Relaxed surfaces of RuPS (P213)

Miller indices refer to the conventional cell with roughly a = 5.6 Å. A slab's termination, or an adsorbate's site, needn't be the most stable one. Unless it was free, the lattice is the bulk crystal's, which may come from another functional.

A (100) slab (8 P, 8 Ru and 8 S atoms, net moment 0.4 μB), relaxed in r2SCAN+rVV10 with the first 12 atoms held:
24
Lattice="5.6843 0 0 0 5.6843 0 0 0 24.2139" pbc="T T F"
S 2.208 2.208 10.052
P 0.624 5.06 10.061
Ru 5.648 2.878 10.65
Ru 2.806 5.648 10.722
S 5.051 0.634 11.32
P 3.467 3.467 11.31
P 2.218 0.624 12.904
S 0.634 3.476 12.894
Ru 2.878 2.806 13.492
Ru 0.036 0.036 13.564
P 5.06 2.218 14.152
S 3.476 5.051 14.162
S 0.742 3.281 7.19
P 2.186 0.563 7.751
Ru 0.138 5.477 7.917
Ru 2.947 2.63 7.965
P 5.164 1.949 8.345
S 3.596 4.841 8.421
S 2.088 1.999 15.793
P 0.521 4.791 15.869
Ru 2.738 5.472 16.249
Ru 5.546 2.635 16.297
P 3.499 3.406 16.463
S 4.942 0.439 17.024

A (210) slab (20 P, 20 Ru and 20 S atoms, net moment 0.7 μB), relaxed in r2SCAN+rVV10 with the first 20 atoms held:
60
Lattice="5.6843 0 0 0 12.7104 0 0 0 26.3087" pbc="T T F"
Ru 2.878 11.455 10.991
Ru 0.036 5.068 11.087
P 2.218 5.922 11.318
S 0.634 12.29 11.323
P 0.624 2.821 11.472
S 2.208 9.181 11.46
Ru 2.806 2.494 12.294
Ru 5.648 8.945 12.326
P 3.467 8.618 13.148
S 5.051 2.259 13.16
P 5.06 5.517 13.302
S 3.476 11.86 13.298
Ru 2.878 6.371 13.533
Ru 0.036 12.694 13.629
P 2.218 0.838 13.86
S 0.634 7.205 13.865
S 2.208 4.097 14.002
P 0.624 10.448 14.015
Ru 2.806 10.12 14.836
Ru 5.648 3.861 14.868
Ru 0.333 6.465 7.516
S 5.217 12.436 7.867
P 3.895 6.152 7.953
S 3.345 9.326 8.151
S 2.078 1.914 8.259
Ru 2.919 4.149 8.596
Ru 5.505 10.238 8.61
P 4.924 3.183 8.716
Ru 3.271 0.125 8.774
S 0.696 4.778 8.878
P 2.038 10.829 8.903
P 0.539 8.057 9.022
Ru 2.762 7.395 9.507
Ru 5.681 1.356 9.648
S 4.978 7.344 10.642
P 3.632 0.97 10.831
P 5.065 10.579 10.818
S 3.482 4.257 10.863
P 3.491 3.439 15.605
S 5.04 9.854 15.62
P 4.994 0.392 15.796
S 3.482 6.735 15.819
Ru 2.82 1.284 16.139
Ru 0.027 7.546 16.163
S 0.584 2.095 16.328
P 2.189 8.404 16.339
P 0.71 5.331 16.565
S 2.188 11.716 16.56
Ru 2.895 5.055 17.485
Ru 5.656 11.42 17.459
P 3.52 10.841 17.971
P 5.015 8.324 18.085
S 5.114 4.676 18.179
S 3.471 1.626 18.539
P 2.167 3.237 18.486
Ru 0.058 2.468 18.605
Ru 2.808 8.768 18.589
P 0.301 0.363 18.713
S 2.508 6.632 18.984
S 0.647 9.652 19.036

A (110) slab (12 P, 12 Ru and 12 S atoms, net moment 2.2 μB), relaxed in r2SCAN+rVV10 with the first 14 atoms held:
36
Lattice="5.6843 0 0 0 8.0388 0 0 0 26.6953" pbc="T T F"
S 5.051 2.01 11.229
S 2.208 4.019 11.447
P 2.218 0.883 12.343
Ru 5.648 4.07 12.343
S 3.476 7.142 12.343
Ru 0.036 0 12.393
P 3.467 4.019 13.226
P 0.624 6.029 13.469
Ru 2.878 2.01 14.302
P 5.06 1.127 14.352
S 0.634 2.906 14.352
Ru 2.806 5.978 14.352
S 5.051 6.029 15.249
S 2.208 0 15.466
S 5.568 6.247 7.394
S 3.482 3.136 8.141
Ru 5.639 4.168 8.341
Ru 5.374 0.066 8.536
P 2.112 4.608 8.712
P 3.404 7.965 9.432
P 0.653 2.07 9.452
Ru 2.842 1.939 10.217
P 4.996 5.139 10.342
Ru 2.803 6.014 10.271
S 0.531 6.956 10.364
S 3.374 3.093 16.331
Ru 5.645 4.034 16.424
P 2.154 4.91 16.353
Ru 0 0.07 16.479
P 3.496 7.978 17.243
P 0.562 2.084 17.263
P 4.954 5.441 17.983
Ru 2.532 1.943 18.159
Ru 2.797 5.881 18.354
S 0.64 6.912 18.554
S 2.726 3.802 19.301

A (511) slab (40 P, 40 Ru and 40 S atoms, net moment 0.8 μB), relaxed in r2SCAN+rVV10 with the first 49 atoms held:
120
Lattice="8.0388 0 0 4.0194 20.8853 0 0 0 26.7256" pbc="T T F"
P 4.019 9.376 11.093
S 4.019 3.011 11.586
P 10.048 17.651 11.706
P 7.156 2.151 11.839
P 2.893 12.593 11.839
Ru 6.08 4.245 11.858
Ru 2.01 4.313 11.913
Ru 4.019 14.658 11.941
Ru 7.988 14.687 11.858
S 4.916 6.361 11.955
S 5.133 16.803 11.955
S 6.029 11.728 12.074
P 8.039 5.508 12.187
S 4.019 20.028 12.68
P 6.029 13.783 12.8
P 6.912 8.726 12.933
P 7.156 19.168 12.933
Ru 2.06 0.377 12.952
Ru 6.029 0.445 13.007
S 0.896 2.493 13.049
Ru 3.969 10.82 12.952
Ru 8.039 10.79 13.035
S 9.152 12.936 13.049
S 2.01 7.861 13.168
P 4.019 1.641 13.281
S 8.039 16.161 13.774
P 2.01 9.915 13.894
P 2.893 4.858 14.027
Ru 7.988 6.952 14.046
P 3.136 15.301 14.027
Ru 10.099 17.395 14.046
Ru 4.019 6.923 14.129
S 5.133 9.068 14.143
Ru 6.029 17.463 14.101
S 8.935 19.511 14.143
S 6.029 3.993 14.261
P 4.019 18.658 14.375
S 4.019 12.293 14.868
P 6.029 6.048 14.988
P 6.912 0.99 15.12
Ru 3.969 3.084 15.14
P 7.156 11.433 15.12
Ru 6.08 13.527 15.14
Ru 8.039 3.055 15.223
S 1.113 5.2 15.237
Ru 10.048 13.595 15.195
S 4.916 15.643 15.237
S 2.01 0.125 15.355
P 8.039 14.791 15.469
S 0.482 0.962 7.215
S 4.58 18.956 7.253
S 9.587 18.293 7.503
Ru 10.664 20.322 7.62
P 4.44 0.306 7.747
Ru 6.316 20.452 8.077
P 7.603 18.475 8.282
S 8.495 15.158 8.365
S 6.016 2.559 8.678
Ru 4.017 5.472 8.798
S 5.02 7.473 8.775
Ru 6.562 16.416 8.75
P 4.485 17.434 8.823
P 2.94 3.465 8.929
S 5.375 14.359 8.96
Ru 10.359 16.468 9.091
P 3.263 14.384 9.155
Ru 8.053 1.425 9.439
S 4.232 11.015 9.428
Ru 3.878 1.511 9.59
S 1.016 3.593 9.713
P 5.64 4.338 9.723
Ru 10.352 12.351 9.681
P 8.361 13.438 9.815
P 10.92 20.286 9.805
Ru 6.216 12.265 9.878
P 7.061 10.19 10.072
S 5.989 19.52 10.173
S 9.13 10.327 10.549
Ru 6.099 8.218 10.642
Ru 8.008 18.426 10.626
P 1.965 0.697 10.663
S 8.095 7.094 10.682
Ru 2.093 8.13 10.839
Ru 3.92 18.51 10.776
P 3.093 6.055 10.859
P 6.954 16.424 10.93
S 9.091 20.653 10.86
S 10.076 15.609 11.235
P 2.034 2.225 15.569
S 7.979 8.381 15.914
P 3.149 7.552 16.145
Ru 4.007 20.015 16.187
Ru 8.057 19.974 16.15
S 5.109 1.263 16.328
Ru 2.018 9.657 16.311
S 8.966 11.766 16.251
Ru 6.002 9.696 16.357
P 3.976 10.821 16.439
P 6.997 17.866 16.391
S 10.124 17.02 16.523
P 10.082 19.172 16.607
P 7.121 3.941 16.982
S 3.895 4.656 16.958
Ru 2.014 5.886 17.196
Ru 4.119 16.023 17.302
Ru 8.121 16.058 17.332
Ru 5.986 5.696 17.354
S 4.928 7.815 17.38
S 5.118 18.226 17.424
P 7.981 7.006 17.584
S 6.203 13.106 17.654
P 3.166 13.92 17.65
P 6.143 15.223 17.761
P 7.183 10.106 18.218
Ru 4.209 12.054 18.3
Ru 8.238 12.099 18.414
S 9.265 14.261 18.465
S 2.074 9.044 18.737
P 2.215 11.15 18.75
Ru 8.058 8.432 19.297
